Relaxed structures from a DFT study of interstitial H at the intrinsic stacking fault on (111) in ZnSe (F-43m)

They can include metastable forms and reference structures, such as a clean host or a free molecule. Learned potentials proposed many of the starting structures, and made any amorphous part.

A guest at one site (HSe96Zn96, charge +1), relaxed in r2SCAN:
193
Lattice="12.0207 -6.9402 0 0 13.8803 0 0 0 26.1967" pbc="T T T"
Se 10.016 -3.472 2.439
Se 4.005 0.001 2.441
Se 8.012 -0.002 2.443
Se 12.018 -0.006 2.436
Se 2.002 3.47 2.441
Se 6.008 3.47 2.442
Se 10.013 3.469 2.435
Se 4.004 6.941 2.443
Se 8.01 6.939 2.435
Se 12.018 6.94 2.44
Se 2 10.412 2.439
Se 6.003 10.413 2.436
Zn 12.019 -4.627 3.247
Zn 2.001 -1.156 3.247
Zn 6.008 -1.157 3.25
Zn 10.015 -1.16 3.249
Zn 8.011 2.313 3.248
Zn 12.017 2.308 3.236
Zn 2.001 5.783 3.25
Zn 6.007 5.784 3.248
Zn 10.012 5.782 3.241
Zn 4.002 9.255 3.249
Zn 8.006 9.255 3.236
Zn 4.004 2.313 3.25
Se 12.015 -4.628 5.709
Se 6.005 -1.157 5.71
Se 10.013 -1.164 5.708
Se 4.001 2.311 5.713
Se 8.01 2.311 5.707
Se 12.014 2.299 5.694
Se 1.999 5.78 5.71
Se 6.006 5.783 5.707
Se 10.009 5.78 5.7
Se 3.998 9.255 5.708
Se 7.997 9.257 5.694
Se 1.998 12.721 5.709
Zn 8.007 -2.316 6.513
Zn 12.017 -2.314 6.516
Zn 10.011 1.15 6.51
Zn 1.997 1.154 6.508
Zn 6.008 1.156 6.512
Zn 4.004 4.627 6.512
Zn 8.007 4.624 6.512
Zn 12.012 4.609 6.482
Zn 1.997 8.094 6.513
Zn 6 8.097 6.51
Zn 9.997 8.1 6.482
Zn 4.003 11.566 6.516
Se 12.009 4.588 8.946
Se 9.977 8.108 8.946
Se 4.003 -2.312 8.983
Se 8.006 -2.319 8.976
Se 12.019 -2.316 8.983
Se 10.013 1.143 8.971
Se 1.99 1.15 8.99
Se 6.01 1.16 8.977
Se 4.009 4.627 8.977
Se 8.007 4.624 8.976
Se 1.994 8.095 8.976
Se 5.995 8.102 8.971
Zn 11.98 6.918 9.619
Zn 10.012 -3.465 9.787
Zn 4.011 0.004 9.766
Zn 8.01 -0.008 9.788
Zn 12.016 -0.001 9.8
Zn 9.999 3.449 9.782
Zn 2.008 3.473 9.766
Zn 6.009 3.47 9.8
Zn 3.997 6.943 9.788
Zn 7.986 6.937 9.782
Zn 2.004 10.405 9.787
Zn 6.006 10.409 9.8
Se 11.705 6.759 12.142
Se 6.006 -3.461 12.266
Se 10.02 -3.458 12.258
Se 4.064 -0.023 12.254
Se 8.033 -0.017 12.253
Se 9.981 3.435 12.253
Se 2.011 3.533 12.254
Se 6.002 3.467 12.267
Se 0.005 6.934 12.266
Se 7.964 6.928 12.252
Se 4.001 6.967 12.253
Se 2.014 10.409 12.258
H 0.901 0.521 12.581
Zn 8.007 -2.314 13.105
Zn 11.999 -2.297 13.141
Zn 10.02 1.129 13.104
Zn 6.08 1.155 13.102
Zn 12.002 4.457 13.138
Zn 7.999 4.619 13.109
Zn 4.039 4.689 13.102
Zn 1.998 8.093 13.105
Zn 5.987 8.115 13.104
Zn 9.86 8.167 13.138
Zn 4.009 11.542 13.141
Zn 2.605 1.505 13.341
Se 10.011 -5.769 15.561
Se 4.012 -2.309 15.578
Se 8.018 -2.309 15.556
Se 2.037 1.177 15.623
Se 6.026 1.163 15.555
Se 10.024 1.158 15.555
Se 0.005 4.631 15.578
Se 4.019 4.639 15.555
Se 8.021 4.632 15.556
Se 2.008 8.1 15.556
Se 6.014 8.104 15.555
Se 0.008 11.556 15.561
Zn 6.023 -3.47 16.394
Zn 10.015 -3.452 16.402
Zn 4.055 -0.009 16.428
Zn 8.027 0.001 16.39
Zn 2.019 3.518 16.428
Zn 6.02 3.477 16.389
Zn 10.011 3.464 16.392
Zn 8.004 6.94 16.392
Zn 11.993 6.926 16.364
Zn 0.005 6.952 16.394
Zn 4.013 6.953 16.39
Zn 2.017 10.401 16.402
Se 6.017 -3.466 18.835
Se 10.02 -3.466 18.838
Se 0.012 0.008 18.807
Se 8.022 0.004 18.832
Se 6.018 3.476 18.83
Se 10.023 3.475 18.831
Se 0.006 6.946 18.835
Se 4.014 6.947 18.832
Se 8.02 6.945 18.831
Se 2.008 10.413 18.838
Se 4.022 0.004 18.857
Se 2.014 3.483 18.857
Zn 10.027 5.79 19.646
Zn 8.017 -4.624 19.659
Zn 2.009 -1.154 19.653
Zn 6.028 -1.157 19.667
Zn 10.024 -1.15 19.659
Zn 0.004 2.318 19.653
Zn 4.022 2.323 19.666
Zn 8.02 2.317 19.655
Zn 2.011 5.801 19.667
Zn 6.016 5.789 19.655
Zn 0.003 9.257 19.659
Zn 4.015 9.258 19.659
Se 8.017 -4.625 22.103
Se 2.004 -1.152 22.098
Se 6.017 -1.154 22.109
Se 10.021 -1.155 22.103
Se 0.004 2.314 22.098
Se 4.013 2.318 22.109
Se 8.018 2.316 22.1
Se 2.008 5.79 22.109
Se 6.014 5.787 22.1
Se 10.023 5.788 22.092
Se 0.002 9.257 22.103
Se 4.01 9.258 22.103
Zn 10.021 -5.782 22.918
Zn 4.008 -2.309 22.917
Zn 8.02 -2.312 22.924
Zn 2.007 1.16 22.92
Zn 6.017 1.16 22.924
Zn 10.02 1.159 22.92
Zn 0.004 4.628 22.917
Zn 4.012 4.632 22.924
Zn 8.019 4.631 22.914
Zn 2.006 8.103 22.924
Zn 6.013 8.1 22.92
Zn 0.002 11.571 22.918
Se 10.018 -5.783 25.367
Se 4.005 -2.31 25.367
Se 8.015 -2.313 25.372
Se 2.004 1.158 25.369
Se 6.012 1.158 25.373
Se 10.017 1.157 25.369
Se 0.001 4.625 25.367
Se 4.008 4.629 25.373
Se 8.014 4.628 25.364
Se 2.003 8.1 25.372
Se 6.009 8.099 25.369
Se 0 11.569 25.367
Zn 6.008 -3.467 26.179
Zn 10.019 -3.471 26.181
Zn 0 0.001 26.181
Zn 4.008 0.002 26.183
Zn 8.015 0 26.185
Zn 2.005 3.471 26.183
Zn 6.012 3.472 26.183
Zn 10.017 3.471 26.178
Zn 0 6.939 26.179
Zn 4.007 6.943 26.185
Zn 8.013 6.941 26.178
Zn 2.003 10.414 26.181

A guest at one site (HSe96Zn96, charge +1), relaxed in r2SCAN:
193
Lattice="12.0207 -6.9402 0 0 13.8803 0 0 0 26.1967" pbc="T T T"
Se 6.004 -3.465 2.433
Se 10.017 -3.468 2.436
Se 0 0.001 2.437
Se 4.008 0.002 2.436
Se 8.014 0.001 2.439
Se 2.004 3.472 2.436
Se 6.017 3.475 2.433
Se 10.017 3.471 2.436
Se 0 6.934 2.433
Se 4.007 6.942 2.439
Se 8.013 6.942 2.436
Se 2.004 10.411 2.436
Zn 8.007 -4.621 3.226
Zn 2.005 -1.156 3.236
Zn 6.012 -1.154 3.245
Zn 10.016 -1.155 3.245
Zn 0 2.316 3.236
Zn 4.014 2.319 3.226
Zn 8.015 2.314 3.245
Zn 2.005 5.785 3.245
Zn 6.01 5.786 3.245
Zn 10.017 5.784 3.236
Zn 0 9.247 3.227
Zn 4.006 9.254 3.245
Se 7.99 -4.612 5.687
Se 2.005 -1.156 5.703
Se 6.01 -1.153 5.706
Se 10.016 -1.157 5.706
Se 0 2.316 5.703
Se 4.031 2.329 5.687
Se 8.017 2.314 5.706
Se 2.006 5.783 5.706
Se 6.012 5.787 5.706
Se 10.017 5.785 5.703
Se 0 9.227 5.687
Se 4.005 9.254 5.706
Zn 9.984 -5.763 6.455
Zn 4.012 -2.315 6.509
Zn 8.013 -2.305 6.519
Zn 2.038 1.178 6.455
Zn 6.017 1.156 6.519
Zn 10.013 1.153 6.518
Zn 0 4.633 6.508
Zn 4.009 4.635 6.519
Zn 8.01 4.626 6.508
Zn 2.009 8.094 6.518
Zn 6.004 8.096 6.519
Zn 0 11.53 6.454
Se 9.967 -5.753 8.944
Se 2.054 1.187 8.944
Se 0 11.51 8.944
Se 4.02 -2.319 8.973
Se 8.014 -2.312 8.979
Se 6.011 1.158 8.979
Se 10.018 1.158 8.979
Se 0 4.642 8.973
Se 4.008 4.628 8.979
Se 8.002 4.621 8.973
Se 2.004 8.098 8.979
Se 6.01 8.099 8.979
Zn 0.001 0.001 9.074
Zn 6.021 -3.475 9.814
Zn 10.028 -3.429 9.805
Zn 4.037 -0.027 9.806
Zn 8.014 0.001 9.805
Zn 1.994 3.511 9.805
Zn 6.001 3.466 9.814
Zn 9.979 3.46 9.806
Zn 4.007 6.941 9.805
Zn 7.985 6.913 9.806
Zn 0 6.953 9.814
Zn 2.043 10.4 9.806
H 0 0.002 11.166
Se 6.01 -3.468 12.27
Se 10.018 -3.455 12.264
Se 4.019 -0.006 12.264
Se 8.014 0.002 12.262
Se 2.003 3.485 12.264
Se 6.011 3.472 12.27
Se 10.006 3.465 12.264
Se 0 6.941 12.27
Se 4.007 6.942 12.262
Se 8.003 6.934 12.264
Se 2.016 10.405 12.264
Se 0 0.002 12.64
Zn 4.015 -2.316 13.121
Zn 8.005 -2.302 13.104
Zn 10.014 1.145 13.104
Zn 6.024 1.161 13.104
Zn 0 4.637 13.121
Zn 4.017 4.638 13.104
Zn 8.007 4.624 13.121
Zn 2.008 8.085 13.104
Zn 5.997 8.101 13.104
Zn 9.88 -5.703 13.176
Zn 2.141 1.237 13.176
Zn 0 11.41 13.176
Se 10.004 -5.774 15.603
Se 4.007 -2.312 15.565
Se 8.013 -2.311 15.555
Se 2.018 1.166 15.603
Se 6.013 1.158 15.555
Se 10.017 1.156 15.555
Se 0 4.628 15.565
Se 4.008 4.63 15.555
Se 8.014 4.628 15.565
Se 2.005 8.097 15.555
Se 6.009 8.098 15.555
Se 0 11.552 15.602
Zn 6.014 -3.471 16.386
Zn 10.013 -3.448 16.405
Zn 0 0.001 16.409
Zn 4.028 -0.005 16.405
Zn 8.014 0.001 16.384
Zn 2.009 3.493 16.405
Zn 6.007 3.469 16.386
Zn 10.002 3.457 16.405
Zn 0 6.946 16.386
Zn 4.007 6.941 16.384
Zn 7.994 6.935 16.405
Zn 2.02 10.397 16.405
Se 6.012 -3.47 18.83
Se 10.016 -3.464 18.843
Se 0 0.001 18.843
Se 4.012 0 18.843
Se 8.014 0.001 18.829
Se 2.005 3.476 18.843
Se 6.009 3.471 18.83
Se 10.014 3.468 18.843
Se 0 6.943 18.83
Se 4.007 6.941 18.829
Se 8.009 6.94 18.843
Se 2.007 10.408 18.843
Zn 8.012 -4.624 19.656
Zn 2.008 -1.158 19.657
Zn 6.017 -1.159 19.656
Zn 10.018 -1.148 19.656
Zn 0 2.32 19.657
Zn 4.009 2.316 19.656
Zn 8.008 2.311 19.656
Zn 2.004 5.792 19.656
Zn 6.005 5.781 19.656
Zn 10.013 5.782 19.657
Zn 0 9.253 19.656
Zn 4.013 9.251 19.656
Se 8.014 -4.625 22.103
Se 2.004 -1.155 22.103
Se 6.013 -1.156 22.102
Se 10.018 -1.153 22.102
Se 0 2.315 22.103
Se 4.008 2.315 22.103
Se 8.012 2.314 22.102
Se 2.004 5.787 22.102
Se 6.009 5.784 22.102
Se 10.018 5.785 22.103
Se 0 9.255 22.103
Se 4.009 9.254 22.102
Zn 10.017 -5.782 22.916
Zn 4.008 -2.313 22.913
Zn 8.016 -2.312 22.917
Zn 2.004 1.158 22.916
Zn 6.01 1.157 22.917
Zn 10.017 1.159 22.917
Zn 0 4.629 22.913
Zn 4.006 4.628 22.917
Zn 8.013 4.628 22.913
Zn 2.005 8.099 22.917
Zn 6.011 8.097 22.917
Zn 0 11.568 22.916
Se 10.018 -5.782 25.368
Se 4.006 -2.311 25.365
Se 8.014 -2.312 25.369
Se 2.004 1.158 25.368
Se 6.011 1.158 25.369
Se 10.017 1.158 25.369
Se 0 4.627 25.365
Se 4.007 4.628 25.369
Se 8.015 4.629 25.365
Se 2.004 8.098 25.369
Se 6.011 8.098 25.369
Se 0 11.568 25.368
Zn 6.009 -3.468 26.173
Zn 10.018 -3.468 26.176
Zn 0 0.001 26.176
Zn 4.008 0.001 26.176
Zn 8.014 0.001 26.178
Zn 2.003 3.472 26.176
Zn 6.013 3.473 26.173
Zn 10.017 3.472 26.176
Zn 0 6.939 26.173
Zn 4.007 6.942 26.178
Zn 8.014 6.941 26.176
Zn 2.004 10.412 26.176

A guest at one site (HSe96Zn96, charge +1), relaxed in r2SCAN:
193
Lattice="12.0207 -6.9402 0 0 13.8803 0 0 0 26.1967" pbc="T T T"
H 0 0.003 1.356
Se 6.012 -3.469 2.443
Se 10.008 -3.461 2.439
Se 4.018 0.007 2.439
Se 8.014 0.002 2.439
Se 2.013 3.479 2.439
Se 6.01 3.472 2.443
Se 10.017 3.461 2.439
Se 0.001 6.944 2.443
Se 4.007 6.942 2.439
Se 8.004 6.947 2.439
Se 2.005 10.401 2.439
Se 0 0.002 2.829
Zn 8.007 -4.62 3.281
Zn 6.024 -1.159 3.273
Zn 10.015 -1.141 3.273
Zn 4.015 2.32 3.282
Zn 8.004 2.306 3.273
Zn 2.007 5.8 3.273
Zn 5.997 5.781 3.273
Zn 0.001 9.247 3.282
Zn 4.018 9.246 3.273
Zn 2.142 -1.234 3.353
Zn 0.001 2.476 3.353
Zn 9.88 5.706 3.353
Se 8.012 -4.623 5.722
Se 6.013 -1.155 5.719
Se 10.018 -1.153 5.719
Se 4.01 2.317 5.722
Se 8.013 2.314 5.719
Se 2.004 5.787 5.719
Se 6.009 5.785 5.719
Se 0.001 9.252 5.722
Se 4.009 9.255 5.719
Se 2.018 -1.163 5.773
Se 0.001 2.332 5.773
Se 10.003 5.777 5.773
Zn 8.016 -2.307 6.547
Zn 6.013 1.155 6.547
Zn 10.014 1.158 6.547
Zn 4.006 4.633 6.547
Zn 2.008 8.098 6.547
Zn 6.009 8.096 6.547
Zn 10.001 -5.772 6.566
Zn 4.034 -2.326 6.572
Zn 2.02 1.168 6.566
Zn 7.988 4.614 6.572
Zn 0.001 4.659 6.572
Zn 0.001 11.55 6.566
Se 10.016 -5.78 9.004
Se 4.014 -2.315 9.008
Se 8.015 -2.311 8.991
Se 2.006 1.16 9.004
Se 6.011 1.158 8.991
Se 10.017 1.159 8.991
Se 0.001 4.637 9.008
Se 4.007 4.629 8.991
Se 8.008 4.625 9.008
Se 2.005 8.1 8.991
Se 6.011 8.098 8.991
Se 0.001 11.567 9.004
Zn 6.019 -3.472 9.825
Zn 10.016 -3.464 9.823
Zn 0.001 0.002 9.824
Zn 4.012 0.002 9.823
Zn 8.014 0.002 9.818
Zn 2.006 3.476 9.823
Zn 6.003 3.468 9.825
Zn 10.015 3.469 9.823
Zn 4.008 6.942 9.818
Zn 8.01 6.942 9.823
Zn 0.001 6.951 9.825
Zn 2.007 10.409 9.823
Se 6.013 -3.469 12.276
Se 10.017 -3.467 12.275
Se 0.001 0.002 12.275
Se 4.008 0.002 12.275
Se 8.014 0.002 12.271
Se 2.004 3.473 12.275
Se 6.008 3.471 12.276
Se 10.017 3.472 12.275
Se 0.001 6.945 12.276
Se 4.007 6.942 12.271
Se 8.014 6.942 12.275
Se 2.004 10.412 12.275
Zn 10.017 -5.781 13.096
Zn 4.008 -2.312 13.093
Zn 8.015 -2.31 13.096
Zn 2.004 1.159 13.096
Zn 6.012 1.157 13.096
Zn 10.016 1.159 13.096
Zn 0 4.63 13.093
Zn 4.007 4.63 13.096
Zn 8.013 4.628 13.093
Zn 2.005 8.099 13.096
Zn 6.01 8.098 13.096
Zn 0 11.568 13.096
Se 4.006 -2.311 15.549
Se 0 4.628 15.549
Se 8.015 4.63 15.549
Se 10.017 -5.781 15.552
Se 8.014 -2.311 15.552
Se 2.004 1.159 15.552
Se 6.011 1.159 15.552
Se 10.017 1.158 15.552
Se 4.008 4.63 15.552
Se 2.004 8.099 15.552
Se 6.01 8.099 15.552
Se 0 11.569 15.552
Zn 6.009 -3.467 16.359
Zn 10.018 -3.467 16.361
Zn 0.001 0.002 16.361
Zn 4.008 0.002 16.361
Zn 8.014 0.002 16.364
Zn 2.004 3.473 16.361
Zn 6.013 3.473 16.359
Zn 10.017 3.472 16.361
Zn 0.001 6.94 16.359
Zn 4.007 6.942 16.364
Zn 8.014 6.942 16.361
Zn 2.005 10.412 16.361
Se 6.005 -3.464 18.815
Se 10.017 -3.467 18.818
Se 0 0.002 18.818
Se 4.008 0.002 18.818
Se 8.014 0.002 18.82
Se 2.005 3.473 18.818
Se 6.017 3.476 18.815
Se 10.017 3.471 18.818
Se 0 6.935 18.814
Se 4.007 6.942 18.82
Se 8.013 6.942 18.818
Se 2.004 10.411 18.818
Zn 8.008 -4.621 19.609
Zn 2.005 -1.155 19.618
Zn 6.012 -1.153 19.626
Zn 10.016 -1.154 19.626
Zn 0 2.317 19.618
Zn 4.014 2.319 19.609
Zn 8.015 2.314 19.626
Zn 2.006 5.786 19.626
Zn 6.01 5.787 19.626
Zn 10.017 5.785 19.618
Zn 0.001 9.248 19.609
Zn 4.007 9.254 19.626
Se 7.991 -4.611 22.07
Se 2.004 -1.155 22.084
Se 6.011 -1.152 22.087
Se 10.015 -1.155 22.087
Se 0 2.316 22.084
Se 4.031 2.329 22.07
Se 8.016 2.314 22.087
Se 2.006 5.785 22.087
Se 6.01 5.788 22.087
Se 10.017 5.785 22.084
Se 0.001 9.229 22.07
Se 4.006 9.254 22.087
Zn 9.984 -5.762 22.838
Zn 2.037 1.178 22.838
Zn 0.001 11.531 22.838
Zn 4.013 -2.314 22.886
Zn 8.014 -2.305 22.901
Zn 6.017 1.156 22.901
Zn 10.013 1.155 22.901
Zn 0.001 4.635 22.886
Zn 4.008 4.635 22.901
Zn 8.009 4.626 22.886
Zn 2.009 8.095 22.901
Zn 6.005 8.096 22.901
Se 9.968 -5.753 25.328
Se 2.054 1.187 25.328
Se 0.001 11.511 25.327
Se 4.025 -2.321 25.35
Se 8.018 -2.312 25.362
Se 6.009 1.156 25.362
Se 10.016 1.162 25.362
Se 0.001 4.649 25.35
Se 4.004 4.629 25.362
Se 7.997 4.619 25.35
Se 2.005 8.102 25.362
Se 6.013 8.096 25.362
Zn 0.001 0.002 25.456
Zn 6.026 -3.477 26.189
Zn 10.035 -3.426 26.182
Zn 4.035 -0.033 26.182
Zn 8.014 0.002 26.183
Zn 1.987 3.514 26.182
Zn 5.996 3.463 26.189
Zn 9.973 3.466 26.182
Zn 4.007 6.942 26.183
Zn 7.987 6.907 26.182
Zn 0.001 6.96 26.189
Zn 2.049 10.406 26.182

A guest at one site (HSe96Zn96, charge +1), relaxed in r2SCAN:
193
Lattice="12.0207 -6.9402 0 0 13.8803 0 0 0 26.1967" pbc="T T T"
Zn 6.014 -3.458 0.007
Zn 10.006 -3.468 0.011
Zn 4.008 -0.008 0.007
Zn 8.025 0.001 0.013
Zn 12.018 0.019 0.009
Zn 1.96 3.474 0.008
Zn 6.056 3.474 0.008
Zn 10.031 3.472 0.011
Zn 12.012 6.941 0.013
Zn 8.019 6.96 0.009
Zn 2.002 10.422 0.007
Zn 4.008 6.993 0.057
Se 6.013 -3.464 2.45
Se 4.008 0.003 2.447
Se 2.005 3.474 2.447
Se 6.011 3.474 2.447
Se 2.004 10.416 2.45
Se 10.018 -3.466 2.452
Se 0.001 0.004 2.453
Se 8.015 0.004 2.453
Se 10.019 3.474 2.452
Se 0 6.946 2.45
Se 8.016 6.946 2.45
Se 4.008 6.954 2.479
Zn 8.015 -4.621 3.276
Zn 2.004 -1.153 3.274
Zn 6.012 -1.153 3.274
Zn 10.019 -1.153 3.274
Zn -0.001 2.317 3.274
Zn 4.008 2.314 3.271
Zn 8.017 2.317 3.274
Zn 1.998 5.787 3.276
Zn 6.019 5.787 3.276
Zn 10.018 5.787 3.274
Zn 0.002 9.259 3.276
Zn 4.008 9.274 3.285
Se 8.015 -4.625 5.72
Se 2.005 -1.154 5.718
Se 6.012 -1.154 5.719
Se 10.019 -1.155 5.719
Se 0.002 2.316 5.718
Se 4.008 2.315 5.715
Se 8.015 2.316 5.718
Se 2.004 5.784 5.72
Se 6.013 5.784 5.72
Se 10.019 5.786 5.719
Se 0.002 9.256 5.72
Se 4.008 9.259 5.727
Zn 10.019 -5.782 6.536
Zn 4.009 -2.308 6.541
Zn 8.015 -2.311 6.536
Zn 2.005 1.159 6.536
Zn 6.012 1.159 6.536
Zn 10.019 1.159 6.536
Zn 0 4.628 6.538
Zn 4.009 4.628 6.536
Zn 8.017 4.628 6.538
Zn 2.004 8.098 6.537
Zn 6.013 8.098 6.537
Zn 0.002 11.57 6.536
Se 10.019 -5.783 8.986
Se 4.009 -2.312 8.989
Se 8.016 -2.312 8.985
Se 2.005 1.157 8.985
Se 6.012 1.157 8.985
Se 10.018 1.157 8.986
Se 0.001 4.627 8.987
Se 4.008 4.626 8.985
Se 8.016 4.627 8.987
Se 2.005 8.096 8.986
Se 6.012 8.096 8.986
Se 0.001 11.568 8.985
Zn 6.013 -3.47 9.802
Zn 10.018 -3.47 9.804
Zn 0.002 0 9.804
Zn 4.009 0.002 9.805
Zn 8.015 0 9.804
Zn 2.005 3.47 9.804
Zn 6.012 3.47 9.804
Zn 10.02 3.47 9.804
Zn 0.001 6.94 9.804
Zn 4.009 6.94 9.804
Zn 8.016 6.94 9.804
Zn 2.004 10.41 9.802
Se 6.014 -3.472 12.261
Se 10.018 -3.472 12.264
Se 0.001 -0.001 12.264
Se 4.008 -0.001 12.266
Se 8.016 -0.001 12.264
Se 2.005 3.469 12.264
Se 6.012 3.469 12.264
Se 10.019 3.468 12.264
Se 0 6.939 12.263
Se 4.008 6.939 12.264
Se 8.017 6.939 12.263
Se 2.002 10.408 12.261
Zn 10.019 -5.785 13.081
Zn 8.015 -2.314 13.081
Zn 2.003 1.156 13.079
Zn 6.013 1.156 13.079
Zn 10.018 1.156 13.081
Zn 0 4.626 13.077
Zn 4.008 4.626 13.078
Zn 8.016 4.626 13.077
Zn 2.003 8.095 13.077
Zn 6.013 8.095 13.077
Zn 0.001 11.566 13.081
Zn 4.008 11.561 13.07
Se 10.018 -5.785 15.546
Se 8.015 -2.315 15.545
Se 12.018 -2.314 15.542
Se 2.003 1.154 15.545
Se 6.013 1.154 15.545
Se 10.018 1.155 15.546
Se 4.008 4.625 15.545
Se 8.018 4.626 15.542
Se 2.001 8.093 15.541
Se 6.015 8.093 15.541
Se 0.001 11.565 15.545
Se 4.008 11.551 15.532
Zn 4.008 -0.019 16.32
Zn 1.999 3.471 16.34
Zn 6.017 3.471 16.34
Zn 4.008 6.942 16.337
Zn 2.002 10.405 16.349
Zn 6.013 10.405 16.349
Zn 10.017 -3.473 16.353
Zn 8.017 -0.003 16.352
Zn 10.019 3.468 16.353
Zn 0 6.938 16.353
Zn 8.016 6.938 16.353
Zn -0.001 13.877 16.352
Se 10.02 -3.473 18.815
Se 4.008 -0.048 18.785
Se 8.02 -0.004 18.816
Se 1.993 3.474 18.813
Se 6.022 3.474 18.813
Se 10.016 3.467 18.815
Se 0 6.935 18.817
Se 8.015 6.935 18.817
Se 12.016 6.936 18.816
Se 4.008 6.955 18.805
Se 2.001 10.401 18.811
Se 6.014 10.401 18.811
Zn 4.008 2.286 19.453
Zn 12.012 -4.638 19.625
Zn 6.029 -1.172 19.618
Zn 10.021 -1.164 19.632
Zn 8.024 2.302 19.625
Zn 12.019 2.31 19.622
Zn 2.019 5.797 19.594
Zn 5.997 5.797 19.594
Zn 10.015 5.776 19.632
Zn 8.018 9.25 19.622
Zn 4.008 9.266 19.632
Zn 1.986 12.708 19.618
Se 4.008 1.953 21.962
Se 8.038 -4.618 22.082
Se 12.014 -4.619 22.089
Se 6.025 -1.204 22.083
Se 10.024 -1.154 22.091
Se 8.022 2.321 22.089
Se 11.998 2.322 22.082
Se 1.958 5.825 22.078
Se 6.058 5.825 22.078
Se 10.011 5.786 22.091
Se 4.008 9.25 22.092
Se 1.99 12.676 22.083
H 4.007 3.344 22.447
Zn 8.041 -2.324 22.926
Zn 11.997 -2.322 22.95
Zn 10.021 1.151 22.926
Zn 8.039 4.619 22.95
Zn 11.995 4.616 22.926
Zn 10.015 8.091 22.926
Zn 1.972 8.159 22.922
Zn 6.043 8.158 22.922
Zn 4.008 11.554 22.93
Zn 1.87 1.057 22.965
Zn 6.146 1.057 22.964
Zn 4.008 5.311 23.161
Se 10.021 -5.776 25.372
Se 4.008 -2.31 25.372
Se 8.014 -2.306 25.372
Se 12.007 -2.298 25.382
Se 2.004 1.162 25.382
Se 6.012 1.162 25.382
Se 10.016 1.165 25.372
Se 4.008 4.647 25.437
Se 8.029 4.642 25.382
Se 2.004 8.107 25.372
Se 6.012 8.107 25.372
Se 0.002 11.574 25.372
